Relaxed structures: amorphous SiO2/HfO2 with an oxide layer of 75% Tl and 25% Sn

Each slab has the added oxide between SiO2 below and HfO2 above. Learned potentials melted, quenched and relaxed it. DFT then relaxed only its middle, for up to 12 steps.

A slab (Hf24O103Si24Sn2Tl6), relaxed in r2SCAN:
159
Lattice="10.5 0 0 0 10.5 0 0 0 29" pbc="T T F"
O 8.869 8.301 5.208
O 10.175 5.834 5.329
O 0.759 0.532 5.465
O 0.396 3.266 5.511
O 6.502 7.397 5.455
O 6.655 10.052 5.458
O 6.299 2.237 5.595
O 8.28 4 5.609
O 0.887 8.255 5.77
Si 10.03 7.358 5.896
Si 7.415 8.677 5.852
Si 9.808 4.388 6.004
O 5.803 4.938 6.007
Si 6.811 3.659 6.201
Si 0.844 1.93 6.316
Si 6.358 0.833 6.439
Si 0.954 9.727 6.451
Si 6.037 6.415 6.65
O 2.39 1.992 6.879
O 2.43 9.941 7.119
O 4.859 0.7 7.155
O 7.738 0.859 7.338
O 4.779 7.23 7.292
O 10.222 1.77 7.516
O 9.678 7.114 7.459
O 7.6 8.695 7.495
O 10.159 9.803 7.473
Si 3.263 0.778 7.59
O 9.866 4.404 7.619
O 6.827 3.411 7.798
O 7.197 6.24 7.809
Si 9.21 0.554 7.985
Si 8.287 7.394 8.227
O 2.878 5.903 8.36
O 4.265 3.652 8.617
Si 3.914 7.117 8.635
O 1.461 3.888 8.961
Si 5.807 3.311 9.057
Si 10.362 4.134 9.104
Si 2.943 4.472 9.12
O 3.144 0.89 9.184
O 3.102 8.332 9.289
O 9.05 0.419 9.574
O 8.619 7.857 9.731
O 5.982 1.888 9.767
O 5.054 6.752 9.768
O 9.636 5.375 9.914
O 9.905 2.92 10.075
O 6.191 4.407 10.159
O 0.687 8.026 10.248
O 3.13 4.725 10.703
Si 2.209 8.335 10.662
Si 3.16 0.629 10.781
Si 5.86 5.827 10.804
Si 9.734 8.057 10.916
Si 8.719 0.287 11.142
O 2.267 9.843 11.209
O 4.638 0.278 11.303
Si 5.913 1.29 11.304
Si 8.771 5.591 11.292
O 7.313 6.296 11.281
O 7.152 0.231 11.433
O 2.59 1.953 11.473
Si 9.762 2.995 11.696
O 2.734 7.17 11.681
O 9.389 9.423 11.691
O 8.645 4.165 12.041
Si 3.334 5.691 11.974
O 9.621 6.808 11.983
O 9.328 1.485 12.073
O 4.958 5.798 12.167
O 5.881 2.377 12.437
O 0.509 3.546 12.522
Sn 2.253 2.894 13.136
O 2.746 4.908 13.247
O 1.033 8.534 13.52
Tl 5.796 3.906 14.124
Tl 0.672 6.356 14.284
O 1.281 1.503 14.379
O 3.641 2.568 14.532
Sn 0.812 10.068 14.582
Tl 7.367 0.95 14.89
Tl 4.222 8.273 15.172
Tl 7.87 7.678 15.306
O 9.632 10.116 15.63
O 6.291 9.435 15.926
O 2.346 10.081 15.896
Hf 2.62 1.826 16.064
Tl 9.47 4.39 16.554
O 1.628 3.414 16.651
O 7.327 3.319 17.362
O 4.28 3.441 17.446
O 1.151 6.052 17.438
O 7.272 6.103 17.379
O 0.877 0.936 17.55
O 3.823 0.946 17.475
O 7.769 0.73 17.58
O 4.247 6.014 17.57
O 4.266 8.89 17.719
Hf 9.585 10.191 17.657
Hf 2.619 4.726 17.838
Hf 5.926 4.616 17.912
Hf 6.245 9.755 17.9
O 8.188 8.72 18.01
O 0.527 8.816 18.022
Hf 2.448 9.853 18.039
O 9.55 3.165 18.944
Hf 7.72 2.192 19.002
Hf 4.236 2.086 19.128
Hf 0.869 7.1 19.08
Hf 7.686 7.053 19.073
Hf 4.281 7.339 19.132
Hf 0.691 2.114 19.198
O 2.418 3.217 19.258
O 6.073 8.342 19.341
O 5.888 0.68 19.426
O 2.528 8.349 19.416
O 9.582 0.625 19.546
O 5.947 3.236 19.461
O 9.524 6.297 19.528
O 2.509 0.642 19.628
O 5.987 5.846 19.606
O 2.538 5.854 19.615
O 0.745 1.821 21.239
O 4.248 1.816 21.238
O 7.753 1.819 21.242
O 4.25 7.066 21.247
O 7.756 7.069 21.246
O 0.748 7.071 21.251
O 0.752 4.544 21.446
O 4.248 4.54 21.436
O 7.753 4.543 21.441
O 0.752 9.791 21.438
O 4.253 9.789 21.433
O 7.756 9.791 21.436
Hf 2.503 0.406 21.718
Hf 6.004 0.407 21.721
Hf 9.504 0.41 21.724
Hf 2.501 5.658 21.734
Hf 6.001 5.657 21.727
Hf 9.502 5.66 21.735
Hf 0.75 3.068 22.828
Hf 4.249 3.068 22.824
Hf 7.751 3.071 22.828
Hf 0.753 8.325 22.833
Hf 4.254 8.322 22.828
Hf 7.755 8.323 22.829
O 2.498 1.775 23.189
O 6 1.776 23.194
O 9.5 1.778 23.199
O 2.503 7.029 23.205
O 6.006 7.027 23.199
O 9.502 7.03 23.209
O 6.004 9.469 23.25
O 2.502 4.217 23.261
O 5.997 4.217 23.251
O 9.5 4.219 23.261
O 2.506 9.472 23.252
O 9.504 9.474 23.256

A slab (Hf24O103Si24Sn2Tl6), relaxed in r2SCAN:
159
Lattice="10.5 0 0 0 10.5 0 0 0 29" pbc="T T F"
O 4.819 0.511 5.231
O 2.461 5.691 5.394
O 5.513 8.206 5.383
O 7.657 6.452 5.536
O 1.726 8.403 5.497
O 7.354 10.024 5.498
O 10.147 10.12 5.471
O 2.208 0.648 5.559
O 3.628 3.132 5.585
O 5.112 5.533 5.571
O 10.402 6.494 5.764
Si 5.764 9.775 5.826
Si 3.611 1.467 5.907
Si 3.704 4.766 5.997
Si 6.106 6.777 5.974
Si 1.471 6.856 6.032
Si 1.202 9.896 5.977
Si 8.765 9.824 6.315
Si 8.962 6.721 6.506
O 8.879 8.307 6.911
O 5.441 9.821 7.433
O 8.666 0.412 7.505
O 3.866 1.414 7.508
O 3.632 4.993 7.618
O 1.766 6.825 7.641
O 6.324 6.992 7.58
O 1.096 9.805 7.581
O 8.414 3.063 7.653
O 8.94 5.704 7.786
Si 5.03 0.634 8.324
Si 7.987 1.631 8.302
O 6.371 1.542 8.375
Si 3.048 6.274 8.462
Si 8.961 4.293 8.583
O 4.09 7.516 8.661
O 0.736 1.387 8.922
O 0.04 3.918 8.943
Si 5.664 7.477 8.994
Si 0.876 10.297 9.078
O 4.62 0.451 9.849
Si 0.874 2.771 9.779
O 2.155 9.686 9.845
O 8.416 1.548 9.856
Tl 4.605 3.434 9.91
O 2.765 5.686 9.929
O 5.99 8.8 9.892
O 10.116 9.69 9.941
O 8.121 4.381 9.96
O 6.013 6.282 10.027
O 2.357 2.998 10.223
Si 5.192 9.837 10.908
O 0.006 2.474 11.154
Si 9.051 1.8 11.309
Si 2.291 9.052 11.331
Si 2.733 6.067 11.534
O 1.957 7.494 11.523
Si 7.946 4.394 11.574
Si 5.834 6.211 11.645
O 3.856 9.255 11.613
Si 10.017 9.601 11.572
O 6.411 4.726 11.997
O 4.294 6.337 12.005
O 9.288 8.238 12.011
O 9.185 0.399 12.113
O 6.114 10.435 12.056
O 8.211 2.903 12.16
O 8.861 5.605 12.163
O 1.045 9.743 12.165
O 6.821 7.259 12.409
O 2.081 5.027 12.512
Si 8.421 7.085 12.736
Tl 2.314 2.549 12.849
Sn 5.636 10.31 14.028
O 4.699 1.581 14.241
O 4.257 8.914 14.181
O 8.73 7.039 14.324
O 7.481 9.579 14.548
Tl 0.783 5.643 14.572
Tl 9.339 0.675 15.152
Tl 4.147 5.343 15.269
Sn 7.636 7.925 15.71
O 2.622 3.228 15.931
O 2.38 7.248 15.982
O 5.8 7.31 16.004
Hf 3.834 1.557 16.09
Hf 3.803 8.699 16.077
O 5.353 10.398 16.113
O 2.589 10.476 16.087
Tl 6.896 3.7 16.565
O 8.094 6.216 17.265
O 0.132 2.101 17.442
O 8.01 1.319 17.515
O 7.754 8.881 17.498
O 5.201 1.9 17.628
Hf 1.656 3.611 17.678
O 0.086 8.917 17.688
O 0.23 5.156 17.766
O 2.768 5.351 17.77
O 2.646 1.717 17.949
O 5.478 5.259 17.907
O 5.128 8.749 17.9
O 2.58 8.81 17.903
Hf 1.32 0.047 18.016
Hf 6.321 0.108 18.02
Hf 1.366 7.04 17.985
Hf 6.269 7.023 18.161
Si 9.285 1.86 18.403
Hf 9.063 5.513 18.95
O 8.899 3.355 18.999
O 9.938 0.461 19.1
Hf 9.04 8.94 19.211
O 10.189 7.111 19.315
Hf 4.004 5.214 19.395
O 4.869 0.125 19.518
Hf 4.006 1.97 19.454
Hf 3.813 8.804 19.47
O 2.392 3.552 19.646
O 2.363 7.045 19.741
O 4.92 7.033 19.717
O 7.667 7.021 19.693
O 7.454 10.163 19.689
O 5.043 3.553 19.838
O 2.204 10.389 19.792
O 3.469 1.744 21.42
O 8.721 1.745 21.438
O 3.464 5.243 21.42
O 8.717 5.248 21.438
O 3.47 8.757 21.421
O 8.725 8.754 21.439
O 0.939 1.745 21.625
O 6.196 1.747 21.63
O 0.936 5.244 21.621
O 6.191 5.248 21.624
O 0.942 8.746 21.626
O 6.197 8.749 21.63
Hf 2.053 3.495 21.904
Hf 7.307 3.497 21.92
Hf 2.051 6.995 21.903
Hf 7.306 6.998 21.921
Hf 2.057 10.497 21.907
Hf 7.311 10.498 21.924
Hf 4.716 1.746 23.011
Hf 9.973 1.742 23.021
Hf 4.715 5.246 23.008
Hf 9.971 5.243 23.02
Hf 4.719 8.75 23.009
Hf 9.976 8.745 23.021
O 3.425 0.001 23.382
O 0.618 3.493 23.439
O 3.422 3.498 23.377
O 5.862 3.499 23.438
O 8.675 3.496 23.394
O 0.619 6.991 23.436
O 3.422 6.999 23.372
O 5.861 6.997 23.44
O 8.676 6.997 23.394
O 0.623 10.494 23.441
O 5.865 10.497 23.443
O 8.68 10.497 23.4

A slab (Hf24O103Si24Sn2Tl6), relaxed in r2SCAN:
159
Lattice="10.5 0 0 0 10.5 0 0 0 29" pbc="T T F"
O 3.032 5.545 5.281
O 1.016 7.548 5.315
O 3.666 2.724 5.358
O 10.329 9.98 5.506
O 8.821 7.913 5.582
O 4.324 0.111 5.742
O 6.169 8.656 5.706
O 1.853 0.997 5.889
O 6.963 6.157 5.946
O 3.54 8.05 5.943
O 9.912 2.078 6.002
Si 3.625 4.202 6.047
Si 2.386 6.914 5.963
Si 10.304 8.427 5.984
Si 3.38 1.358 6.209
Si 7.364 7.682 6.249
Si 0.332 0.782 6.324
Si 4.714 9.126 6.287
O 7.902 3.769 6.434
O 5.187 4.408 6.415
O 10.488 4.592 6.726
Si 6.7 4.818 6.792
Si 9.413 3.357 6.87
O 2.556 3.998 7.271
O 1.871 6.428 7.447
O 10.494 8.426 7.614
Si 1.29 4.928 7.682
O 3.558 1.579 7.816
O 7.48 7.823 7.849
O 0.295 0.471 7.928
O 4.841 9.188 7.888
O 9.469 2.91 8.43
O 6.757 5.049 8.403
O 4.734 6.459 8.541
Si 10.331 9.633 8.704
O 9.12 5.67 8.808
Si 7.699 6.442 8.823
O 6.187 1.119 9.041
O 4.723 3.605 9.03
Si 4.454 8.025 8.966
O 8.706 10.159 8.989
Si 4.662 1.906 9.086
O 0.821 4.537 9.181
Si 9.73 4.26 9.393
Si 4.564 5.123 9.569
O 2.955 8.035 9.583
Si 7.533 0.455 9.846
O 3.024 5.401 10.089
O 0.491 9.384 10.133
O 5.376 8.394 10.202
O 7.628 7.12 10.266
O 3.951 1.475 10.439
Tl 1.548 1.797 10.427
O 8.079 1.695 10.713
Si 2.601 6.859 10.694
O 9.315 3.972 10.893
O 5.446 5.411 10.925
Si 6.765 8.261 11.015
O 7.171 9.828 11.027
O 1.062 7.037 11.088
Si 0.366 8.473 11.532
Si 8.627 2.772 11.804
O 3.638 7.065 11.953
Si 5.09 6.366 12.217
O 9.433 8.405 12.164
Tl 4.16 10.135 12.249
O 6.244 7.539 12.397
O 9.884 2.009 12.544
O 1.465 9.184 12.564
O 7.58 3.353 12.831
Tl 5.297 2.703 13.041
O 5.03 5.397 13.489
O 1.918 1.364 14.002
O 1.605 7.043 14.057
Si 1.69 8.622 14.108
Tl 8.713 9.685 14.089
Sn 0.352 2.509 14.153
O 0.794 4.363 14.434
Tl 8.269 5.752 14.512
O 3.155 9.161 14.723
Si 4.79 5.314 15.135
O 0.688 9.385 15.187
O 3.684 4.13 15.424
Hf 1.703 5.721 15.536
O 3.776 6.547 15.508
Sn 2.367 0.339 15.65
O 9.988 1.997 15.813
O 6.199 5.145 15.821
O 5.995 7.997 15.899
O 4.065 1.369 15.976
Tl 7.139 2.644 16.145
O 0.062 6.659 16.201
Hf 4.076 8.118 16.792
Hf 3.594 2.888 17.125
O 1.794 1.565 17.238
O 9.075 4.119 17.335
O 1.747 4.22 17.273
O 2.268 9.483 17.273
O 8.917 9.038 17.443
Hf 0.102 2.86 17.54
Hf 0.4 8.133 17.475
O 5.314 9.673 17.499
O 2.278 6.935 17.55
Hf 6.911 8.222 17.579
O 5.338 3.55 17.722
O 5.03 7.066 18.2
O 7.479 6.445 18.273
O 7.278 1.17 18.495
O 10.269 1.422 18.828
Hf 5.619 5.186 18.808
Hf 8.848 0.024 18.939
O 3.767 1.56 18.862
Hf 8.938 5.285 18.913
Hf 1.811 5.487 18.943
O 0.031 6.691 18.889
Hf 2.117 0.216 18.961
Hf 5.45 0.404 18.996
O 3.63 4.627 19.337
O 0.367 9.425 19.291
O 0.272 4.129 19.404
O 7.123 9.313 19.449
O 7.264 4.222 19.514
O 3.657 9.557 19.505
O 1.948 0.119 21.066
O 5.455 0.121 21.061
O 8.958 0.115 21.07
O 1.945 5.366 21.067
O 5.454 5.366 21.063
O 8.95 5.365 21.066
O 5.457 8.096 21.246
O 1.949 2.841 21.255
O 5.452 2.844 21.256
O 8.949 2.837 21.256
O 1.953 8.094 21.258
O 8.959 8.091 21.258
Hf 0.198 3.961 21.548
Hf 3.699 3.962 21.548
Hf 7.203 3.962 21.55
Hf 3.706 9.213 21.544
Hf 7.209 9.213 21.545
Hf 0.206 9.214 21.556
Hf 1.951 1.377 22.647
Hf 5.453 1.379 22.645
Hf 1.95 6.628 22.647
Hf 5.453 6.631 22.64
Hf 8.952 6.626 22.648
Hf 8.951 1.377 22.651
O 0.206 0.088 23.027
O 3.707 0.089 23.012
O 7.203 0.09 23.014
O 0.2 5.337 23.019
O 3.7 5.341 23.012
O 7.203 5.34 23.019
O 0.199 2.529 23.076
O 3.7 2.53 23.075
O 7.201 2.531 23.08
O 0.203 7.779 23.083
O 3.706 7.78 23.069
O 7.201 7.781 23.07

A slab (Hf24O103Si24Sn2Tl6), relaxed in r2SCAN:
159
Lattice="10.5 0 0 0 10.5 0 0 0 29" pbc="T T F"
O 9.19 0.723 5.14
O 6.332 1.3 5.12
O 3.861 0.31 5.283
O 1.359 10.039 5.366
O 3.289 8.157 5.547
O 3.444 5.372 5.699
Si 7.74 1.018 5.894
Si 2.856 9.693 5.929
Si 10.483 0.13 6.011
Si 4.929 1.329 5.973
O 4.402 2.863 6.053
Si 3.821 6.833 6.326
O 5.456 6.79 6.343
Si 3.469 4.04 6.649
O 7.414 4.981 6.613
O 1.947 3.514 6.699
O 8.003 7.577 6.709
O 7.447 10.14 6.676
O 9.841 3.925 6.847
O 0.426 1.409 6.882
O 7.867 2.301 6.881
O 9.927 9.384 6.885
Si 6.879 6.454 7.037
Si 0.567 2.962 7.273
Si 8.284 3.799 7.308
Si 8.409 9.022 7.314
O 5.157 0.792 7.507
O 3.045 9.826 7.559
O 3.082 6.84 7.804
O 3.98 4.497 8.154
O 5.314 8.679 8.327
Si 4.472 10.071 8.333
O 6.716 6.516 8.657
O 0.556 2.949 8.891
O 8.104 3.951 8.9
O 8.279 9.181 8.906
Si 3.473 5.822 8.989
O 8.352 1.219 9.43
Si 5.757 7.553 9.458
O 4.422 0.028 9.843
O 4.552 6.571 9.919
Si 8.05 2.701 10.004
O 2.276 5.603 10.006
Si 8.64 10.247 10.069
Si 0.221 3.623 10.346
O 10.426 5.276 10.493
O 10.149 9.957 10.505
O 2.043 0.009 10.722
O 6.636 2.755 10.773
O 6.363 7.99 10.866
O 9.315 3.032 10.962
Si 1.196 6.172 11.088
O 1.133 7.823 11.07
Si 3.562 0.395 11.153
O 1.407 3.171 11.311
Si 0.94 9.465 11.317
O 7.721 10.069 11.366
O 4.178 1.903 11.521
Tl 7.819 5.587 11.566
Si 5.696 2.327 12.029
Si 7.231 8.693 12.094
O 3.848 9.861 12.338
O 8.456 7.734 12.469
O 1.507 5.639 12.591
O 6.256 1.123 12.905
O 0.84 9.718 12.933
O 5.688 3.626 13.057
Sn 1.756 3.556 13.189
O 2.127 1.547 13.369
O 6.275 8.964 13.359
Tl 3.587 6.987 13.536
Hf 4.997 10.42 13.876
Si 1.564 0.207 14.046
O 3.413 4.248 14.002
Si 4.795 3.55 14.445
Tl 9.767 7.615 14.548
O 4.606 1.978 14.823
O 0.657 3.558 14.802
O 2.802 9.836 14.773
Tl 8.202 4.617 15.125
O 0.56 0.566 15.283
Tl 8.002 10.228 15.592
O 5.424 4.277 15.77
O 5.344 10.161 15.778
O 7.71 6.972 15.956
Hf 0.682 2.35 16.38
O 9.171 2.497 16.552
Sn 2.3 5.73 16.607
Hf 4.8 1.288 16.787
O 2.589 1.493 16.93
Tl 2.164 9.771 16.918
O 1.344 7.327 17.388
Si 7.127 7.467 17.36
O 6.74 1.331 17.528
O 1.152 4.154 17.464
O 7.146 9.069 17.591
O 5.595 6.879 17.663
Hf 5.319 4.681 17.832
O 4.514 2.907 18.182
O 0.549 9.567 18.236
O 4.396 0.016 18.313
Hf 8.362 2.312 18.327
O 7.301 4.147 18.255
O 3.536 5.614 18.384
O 0.112 1.991 18.605
O 8.051 6.858 18.582
Hf 6.568 10.288 19.141
Hf 0.602 7.567 19.27
O 8.507 0.578 19.36
Hf 0.653 3.87 19.366
O 10.293 5.727 19.456
Hf 3.716 1.546 19.644
Hf 4.415 7.065 19.585
Hf 0.159 0.22 19.817
Hf 7.905 5.393 19.793
O 5.813 5.468 19.868
O 2.133 0.404 19.991
O 9.128 3.549 20.005
O 2.483 7.886 19.954
O 5.713 8.573 20.039
O 5.703 1.304 20.061
O 2.385 3.233 20.096
O 9.723 8.783 20.13
O 0.586 1.858 21.704
O 4.083 1.859 21.705
O 7.585 1.858 21.705
O 0.587 7.109 21.708
O 4.084 7.108 21.709
O 7.582 7.11 21.709
O 0.584 4.38 21.896
O 4.084 4.38 21.901
O 7.585 4.38 21.899
O 0.584 9.63 21.899
O 4.087 9.633 21.898
O 7.583 9.63 21.902
Hf 2.333 3.262 22.189
Hf 5.834 3.263 22.189
Hf 9.334 3.262 22.189
Hf 2.335 8.513 22.192
Hf 5.833 8.511 22.195
Hf 9.334 8.512 22.193
Hf 0.585 0.597 23.285
Hf 4.086 0.597 23.287
Hf 7.585 0.596 23.288
Hf 0.585 5.846 23.287
Hf 4.083 5.846 23.29
Hf 7.584 5.846 23.288
O 2.333 1.886 23.662
O 5.835 1.88 23.657
O 9.334 1.882 23.658
O 2.332 4.695 23.716
O 5.835 4.691 23.718
O 9.335 4.693 23.716
O 2.334 7.137 23.665
O 5.831 7.131 23.664
O 9.334 7.133 23.662
O 2.336 9.946 23.715
O 5.833 9.94 23.723
O 9.335 9.943 23.72

A slab (Hf24O103Si24Sn2Tl6), relaxed in r2SCAN:
159
Lattice="10.5 0 0 0 10.5 0 0 0 29" pbc="T T F"
O 3.067 4.83 5.163
O 4.667 7.1 5.231
O 5.625 4.54 5.283
O 2.52 8.545 5.358
O 5.421 1.825 5.544
O 1.335 2.779 5.573
O 0.708 10.421 5.615
Si 4.436 5.567 5.677
O 0.04 7.7 5.693
O 4.965 9.688 5.676
O 9.241 5.176 5.803
O 7.597 3.036 6.042
Si 4.02 8.399 5.967
O 3.071 0.876 6.064
Si 5.995 3.208 6.148
Si 1.106 8.886 6.075
Si 1.522 1.25 6.178
Si 2.011 4.146 6.205
Si 4.64 0.647 6.309
Si 10.241 6.297 6.471
O 1.077 5.396 6.659
Si 8.636 4.002 6.773
O 4.352 5.691 7.298
O 9.753 3.099 7.514
Tl 7.402 8.769 7.496
O 2.792 3.655 7.558
O 3.855 8.33 7.597
O 1.115 1.322 7.723
O 5.402 3.393 7.672
O 1.316 8.785 7.702
O 5.012 0.699 7.894
O 7.817 4.798 7.929
O 9.558 6.74 7.89
Si 4.153 4.334 8.157
Si 10.461 2.067 8.532
Si 2.661 8.774 8.619
Si 8.626 5.834 8.859
Si 5.672 0.847 9.322
O 9.288 1.153 9.261
O 7.404 6.844 9.274
O 6.876 1.904 9.45
O 6.403 9.856 9.546
O 2.585 7.411 9.557
O 3.006 9.959 9.639
O 4.375 4.491 9.719
O 0.471 2.778 9.859
O 9.421 5.423 10.154
O 5.077 7.41 10.282
O 4.576 1.091 10.426
Si 8.162 1.596 10.41
O 2.063 4.398 10.643
Si 6.547 6.88 10.675
Si 3.541 7.351 10.869
Si 3.573 4.523 11.13
Si 0.932 3.442 11.243
Si 6.771 9.627 11.159
Si 3.86 10.213 11.197
O 7.923 0.266 11.367
O 8.326 2.849 11.41
O 6.471 5.439 11.384
O 7.291 8.13 11.453
O 0.576 7.069 11.632
Si 10.041 5.911 11.653
O 3.265 8.672 11.749
O 3.609 6.007 11.794
O 5.386 9.849 11.911
O 3.941 3.315 12.134
O 10.472 4.393 12.107
O 3.086 0.578 12.311
O 1.469 2.412 12.344
Tl 0.395 9.191 12.286
Sn 7.748 4.4 12.539
O 8.773 6.074 12.652
Si 3.001 2.111 12.83
O 6.781 4.136 14.181
Tl 5.154 7.047 14.301
O 3.317 2.09 14.383
Tl 5.874 1.508 14.493
Tl 0.964 0.846 15.174
O 0.95 3.254 15.401
Tl 3.202 4.321 15.507
O 9.045 4.588 15.948
O 9.234 2.049 16.309
Si 10.123 3.43 16.259
Hf 7.038 4.476 16.271
O 5.635 2.936 16.356
O 5.83 6.122 16.378
O 0.211 3.363 17.873
O 3.572 3.246 18.018
O 7.335 3.265 18.029
O 7.642 5.736 18.026
O 7.288 8.283 18.032
O 3.734 8.411 17.955
O 0.238 8.474 18.018
O 7.179 0.723 18.11
O 3.7 0.767 18.058
O 3.604 5.956 18.132
O 0.306 0.797 18.171
Hf 5.426 2.085 18.242
O 0.25 6.029 18.152
Hf 5.427 7.17 18.224
Hf 8.909 1.885 18.357
Sn 9.045 7.242 18.443
Hf 1.999 1.989 18.517
Hf 1.985 7.287 18.502
Hf 0.203 4.617 19.625
Hf 3.701 4.59 19.584
Hf 0.224 9.845 19.609
Hf 7.201 9.794 19.577
Hf 3.81 9.859 19.551
O 5.477 3.468 19.705
Hf 7.316 4.56 19.655
O 5.485 8.681 19.727
O 9.046 3.391 19.832
O 1.905 3.452 19.881
O 5.563 5.979 19.914
O 2.014 8.738 19.859
O 8.998 8.706 19.878
O 5.456 0.71 20.034
O 8.989 0.672 20.042
O 2.044 0.742 20.086
O 1.972 5.992 20.089
O 9.009 5.96 20.121
O 0.25 4.821 21.735
O 3.747 4.819 21.736
O 7.247 4.82 21.734
O 0.248 10.071 21.733
O 3.747 10.069 21.734
O 7.248 10.07 21.731
O 0.25 2.098 21.927
O 3.749 2.097 21.928
O 7.248 2.097 21.927
O 0.249 7.348 21.928
O 3.748 7.346 21.931
O 7.249 7.347 21.927
Hf 1.998 0.984 22.218
Hf 5.498 0.984 22.217
Hf 8.999 0.985 22.216
Hf 1.998 6.233 22.22
Hf 5.498 6.233 22.219
Hf 8.999 6.234 22.218
Hf 0.249 3.569 23.317
Hf 3.749 3.569 23.319
Hf 7.249 3.569 23.318
Hf 0.249 8.821 23.318
Hf 3.75 8.819 23.318
Hf 7.249 8.82 23.315
O 2 2.422 23.742
O 5.499 2.424 23.742
O 8.998 2.422 23.741
O 1.996 4.864 23.694
O 5.498 4.865 23.694
O 8.998 4.863 23.691
O 1.999 7.673 23.744
O 5.5 7.675 23.741
O 8.999 7.673 23.743
O 1.996 10.115 23.692
O 5.499 10.115 23.691
O 8.997 10.114 23.689

A slab (Hf24O103Si24Sn2Tl6), relaxed in r2SCAN:
159
Lattice="10.5 0 0 0 10.5 0 0 0 29" pbc="T T F"
O 4.816 9.271 5.121
O 5.303 1.534 5.247
O 2.946 6.941 5.344
O 7.318 10.379 5.332
O 1.127 8.597 5.435
O 5.71 4.229 5.548
Si 5.718 0.02 5.695
O 1.994 0.681 5.764
O 5.503 6.865 5.829
Si 4.252 7.87 5.837
O 0.053 6.23 5.911
O 7.854 5.862 6.047
Si 1.434 7.113 6.03
O 9.991 10.393 6.038
Si 5.011 2.874 6.129
O 3.381 3.003 6.095
O 0.699 2.908 6.205
Si 8.499 0.38 6.344
O 8.59 2.023 6.322
Si 6.28 5.552 6.335
Si 1.025 9.971 6.263
Si 2.096 2.129 6.521
Si 9.253 5.872 6.879
Si 9.8 2.844 7.052
O 5.594 0.103 7.318
O 3.852 8.416 7.304
O 9.397 4.352 7.418
O 1.685 7.072 7.65
O 5.571 2.79 7.674
O 1.512 9.627 7.794
O 8.112 10.235 7.787
O 6.005 5.307 7.936
O 2.183 1.842 8.125
O 9.069 6.907 8.143
Si 2.499 8.381 8.185
O 10.091 1.973 8.388
Si 6.66 10.375 8.5
Si 5.738 3.947 8.813
O 6.311 8.819 9.017
Si 0.992 1.989 9.207
O 7.063 3.526 9.713
Si 9.309 6.754 9.722
O 2.481 8.71 9.749
O 6.588 0.66 9.935
O 1.167 3.395 10.03
O 4.676 4.317 9.955
O 3.617 6.595 10.18
O 0.335 6.795 10.228
O 0.882 0.813 10.295
O 8.659 5.434 10.322
Si 6.808 8.016 10.319
O 8.46 8 10.319
O 6.14 6.58 10.579
Si 8.024 4.074 10.903
Si 4.755 5.679 10.883
Si 3.042 7.853 10.973
O 9.339 3.17 11.195
Si 6.691 0.162 11.512
Si 0.391 3.546 11.455
O 6.738 9.004 11.621
O 4.127 8.817 11.665
Si 0.571 6.614 11.848
Si 1.247 0.863 11.873
O 2.835 0.67 11.971
O 0.654 5.001 12.142
O 1.974 7.415 12.13
O 8.083 0.474 12.227
O 7.295 4.245 12.344
O 5.354 0.53 12.367
O 0.934 2.368 12.45
O 4.435 5.529 12.401
Si 3.961 10.18 12.545
O 9.856 7.368 12.559
O 0.417 10.204 12.622
Hf 9.189 9.28 12.674
Tl 4.4 3.874 13.967
O 3.511 9.69 13.997
Sn 7.657 4.585 14.277
Tl 6.188 8.153 14.438
O 9.031 9.023 14.553
O 9.3 5.486 14.79
O 6.102 5.657 14.767
O 1.116 6.8 14.877
Hf 2.508 8.205 14.999
Tl 1.127 4.445 15.064
O 7.616 3 15.448
Tl 10.383 0.862 15.572
Tl 5.595 0.874 15.664
Hf 9.568 7.34 15.661
O 1.207 9.197 15.973
O 4.044 7.858 16.186
O 7.645 7.213 16.298
O 4.898 4.439 16.753
Hf 5.995 6.055 16.941
O 9.839 3.309 17.395
Hf 7.816 3.16 17.471
O 10.22 7.414 17.527
O 5.97 2.196 17.803
O 5.799 9.964 17.806
O 9.978 10.346 17.769
O 2.465 4.734 17.882
O 7.328 4.95 17.946
O 2.688 10.063 17.937
O 2.571 2.231 17.969
Sn 0.94 8.929 18.027
Hf 4.273 8.697 18.191
Hf 4.242 3.351 18.28
Hf 0.961 3.435 18.469
O 5.077 6.909 18.51
O 2.403 7.645 18.729
O 8.047 1.906 19.123
Hf 6.151 0.678 19.372
Tl 8.278 7.18 19.406
Hf 9.532 0.607 19.546
Hf 2.628 0.788 19.528
Hf 2.691 5.845 19.518
O 4.4 1.783 19.708
O 0.744 1.868 19.69
O 4.216 4.55 19.894
O 0.842 9.778 19.94
O 0.997 4.759 19.965
O 4.359 9.755 19.973
O 7.853 9.962 19.977
O 2.619 0.564 21.625
O 6.115 0.56 21.627
O 9.62 0.559 21.631
O 2.621 5.813 21.633
O 6.117 5.81 21.636
O 9.616 5.809 21.636
O 2.614 3.287 21.828
O 6.115 3.286 21.827
O 9.62 3.283 21.826
O 2.615 8.538 21.831
O 6.118 8.533 21.826
O 9.617 8.534 21.822
Hf 0.867 4.398 22.12
Hf 4.366 4.4 22.12
Hf 7.869 4.399 22.118
Hf 0.866 9.65 22.112
Hf 4.368 9.648 22.113
Hf 7.866 9.649 22.112
Hf 2.616 1.811 23.212
Hf 6.115 1.812 23.21
Hf 9.617 1.813 23.213
Hf 2.616 7.064 23.217
Hf 6.118 7.061 23.217
Hf 9.617 7.066 23.215
O 0.874 0.517 23.585
O 4.368 0.517 23.585
O 7.86 0.521 23.583
O 0.865 2.958 23.645
O 4.363 2.958 23.641
O 7.868 2.96 23.638
O 0.873 5.77 23.589
O 4.367 5.767 23.595
O 7.869 5.769 23.591
O 0.862 8.211 23.64
O 4.368 8.207 23.639
O 7.868 8.211 23.639
